Relaxed structures: amorphous Hf76Y19La5 oxide

A learned potential made each cell by melting and quenching, and DFT then relaxed it at 0 K.

A cell of the glass, with its volume free (Hf26LaO64Y7), relaxed in r2SCAN+rVV10:
98
Lattice="10.926 0 0 0 10.926 0 0 0 10.926" pbc="T T T"
O 4.711 6.748 0.043
O 8.363 4.29 0.172
O 0.575 3.756 0.333
O 10.607 9.051 0.318
O 6.265 9.221 0.288
O 10.041 1.567 0.407
O 3.315 2.715 0.541
O 3.232 9.495 0.502
Hf 8.191 2.315 0.675
O 8.02 0.137 0.869
O 5.655 3.914 0.879
Y 6.766 5.769 0.956
Hf 0.108 10.803 1.248
Hf 4.711 8.305 1.253
Y 3.517 0.683 1.491
O 2.479 5.152 1.528
Y 1.404 7.186 2.001
Hf 3.98 3.838 2.103
Hf 7.289 9.723 2.091
O 1.469 1.055 2.189
Hf 0.797 3.88 2.321
O 6.41 7.643 2.283
O 1.067 9.375 2.539
O 5.271 10.192 2.5
O 7.897 2.441 2.623
O 4.967 2.116 2.701
O 7.779 5.173 2.814
O 3.411 7.85 2.847
O 8.791 8.577 2.96
O 10.046 -0.001 3.077
O 0.312 5.567 3.232
O 10.657 2.599 3.375
O 2.372 3.196 3.373
O 5.027 4.981 3.369
O 7.388 0.124 3.817
Hf 6.754 3.77 3.797
O 3.282 0.247 3.878
Hf 5.456 0.706 4.047
Y 7.657 6.899 4.037
Hf 9.026 1.483 4.064
Hf 10.362 9.119 4.103
Hf 2.596 9.239 4.12
Hf 1.398 1.479 4.243
O 1.036 7.806 4.319
O 8.311 3.054 5.119
O 1.122 10.416 5.085
O 5.709 2.429 5.217
Y 4.632 6.11 5.225
O 9.512 7.143 5.164
O 6.64 5.076 5.333
Hf 0.343 6.05 5.314
O 6.098 7.793 5.306
O 10.493 1.465 5.61
O 2.408 5.906 5.777
O 3.382 8.533 5.832
O 9.608 9.801 5.822
O 5.117 10.732 5.821
O 2.522 2.066 5.888
O 0.218 4.276 6.266
Hf 5.44 8.945 6.789
Hf 3.806 0.885 6.927
Hf 6.488 3.545 6.895
Hf 9.531 2.955 6.99
O 4.663 4.824 7.042
O 0.455 7.384 6.965
Hf 0.129 10.793 6.973
Y 2.48 4.027 7.081
O 8.305 4.681 7.239
Y 9.055 8.09 7.183
Hf 2.407 7.414 7.357
O 7.761 2.076 7.466
O 2.084 0.127 7.749
O 7.156 9.111 7.736
O 4.558 7.387 7.782
O 4.67 2.27 7.988
O 10.484 1.376 8.119
O 4.488 10.193 8.224
O 10.331 9.476 8.351
O 2.245 5.821 8.519
O 6.378 4.165 8.911
O 1.844 3.229 9.015
O 9.923 3.611 8.967
Hf 5.178 5.9 9.026
O 9.564 6.801 9.029
O 2.013 8.578 8.993
Hf 8.466 5.061 9.202
Hf 2.905 10.325 9.589
La 6.743 10.658 9.579
O 6.998 6.438 9.729
Hf 0.118 8.007 9.672
Hf 0.319 2.235 9.793
O 3.986 4.532 9.818
Hf 4.952 2.757 10.083
O 4.409 0.718 10.316
O 6.802 1.934 10.274
Hf 2.068 4.866 10.353
O 1.379 0.466 10.48
O 1.032 6.599 10.834

A cell of the glass, with its volume free (Hf26LaO64Y7), relaxed in r2SCAN+rVV10:
98
Lattice="10.844 0 0 0 10.844 0 0 0 10.844" pbc="T T T"
Hf 10.357 5.218 0.328
Y 1.948 7.308 0.274
Hf 8.979 8.884 0.306
O 0.119 3.254 0.453
Hf 1.621 10.672 0.525
O 10.328 10.468 1.157
O 8.749 4.999 1.395
O 7.341 9.458 1.429
O 8.318 1.65 1.51
O 3.159 3.535 1.528
O 6.468 6.519 1.631
O 0.887 5.808 1.74
O 3.465 10.641 1.739
O 1.386 8.986 1.794
O 1.493 1.386 1.892
Y 6.857 3.848 1.904
Hf 10.354 1.862 1.985
O 3.425 7.314 1.995
O 9.349 7.945 2.134
O 5.466 1.801 2.464
Hf 3.499 1.748 2.678
Hf 7.172 7.936 2.792
Y 3.115 5.284 2.87
Hf 3.151 9.053 2.974
O 9.991 3.391 3.084
Hf 10.477 9.472 3.096
Y 7.001 0.403 3.257
O 5.407 4.532 3.413
La 10.169 5.868 3.542
O 10.372 0.577 3.704
O 5.485 8.757 3.73
O 8.467 9.565 4.014
O 1.413 9.627 4.144
O 3.361 3.2 4.263
O 3.191 0.464 4.359
O 1.622 5.344 4.447
O 7.975 7.008 4.392
O 7.947 1.894 4.567
O 0.8 2.402 4.673
O 10.598 7.882 4.726
O 3.156 7.981 4.767
O 8.685 4.639 4.85
Hf 9.619 2.899 5.028
O 5.89 0.558 5.175
Hf 1.133 0.526 5.284
Hf 4.988 4.039 5.322
O 5.437 6.051 5.565
Hf 1.863 3.788 5.679
Hf 5.028 8.006 5.659
Hf 8.904 8.631 5.783
Hf 7.486 5.785 5.986
Hf 1.469 8.331 5.95
Hf 4.153 0.515 6.205
O 6.729 3.875 6.238
O 10.677 9.86 6.196
O 0.018 4.143 6.416
Hf 7.062 1.702 6.475
O 2.496 1.794 6.495
O 6.996 8.029 6.477
O 3.48 4.595 6.624
O 9.109 6.573 6.799
O 2.296 10.054 6.77
O 8.161 10.719 6.76
O 5.046 2.247 6.873
O 5.022 9.608 6.938
O 8.81 2.634 6.961
O 0.152 1.318 7.091
O 3.611 7.501 7.219
O 0.881 7.371 7.6
O 9.305 8.837 7.948
Hf 9.82 10.831 8.047
Hf 10.249 3.388 8.171
Hf 3.979 5.69 8.306
Y 7.024 9.448 8.285
O 3.82 0.37 8.391
Hf 1.885 1.087 8.375
O 5.872 5.874 8.507
Hf 10.025 7.038 8.508
O 6.728 1.094 8.62
Hf 3.734 9.03 8.635
O 1.307 3.006 8.702
Y 4.895 2.175 9.24
O 9.703 5.059 9.163
O 9.432 1.927 9.338
O 0.537 10.811 9.401
O 3.794 4.024 9.485
O 5.412 9.051 9.637
O 3.744 7.04 9.792
O 7.938 7.747 9.838
O 8.506 10.406 9.816
O 1.467 5.356 10.109
O 2.442 9.296 10.128
O 2.651 1.502 10.304
Hf 7.867 1.458 10.347
Y 5.956 7.049 10.434
O 10.489 7.443 10.513
Hf 2.115 3.533 10.617
O 6.464 2.882 10.708
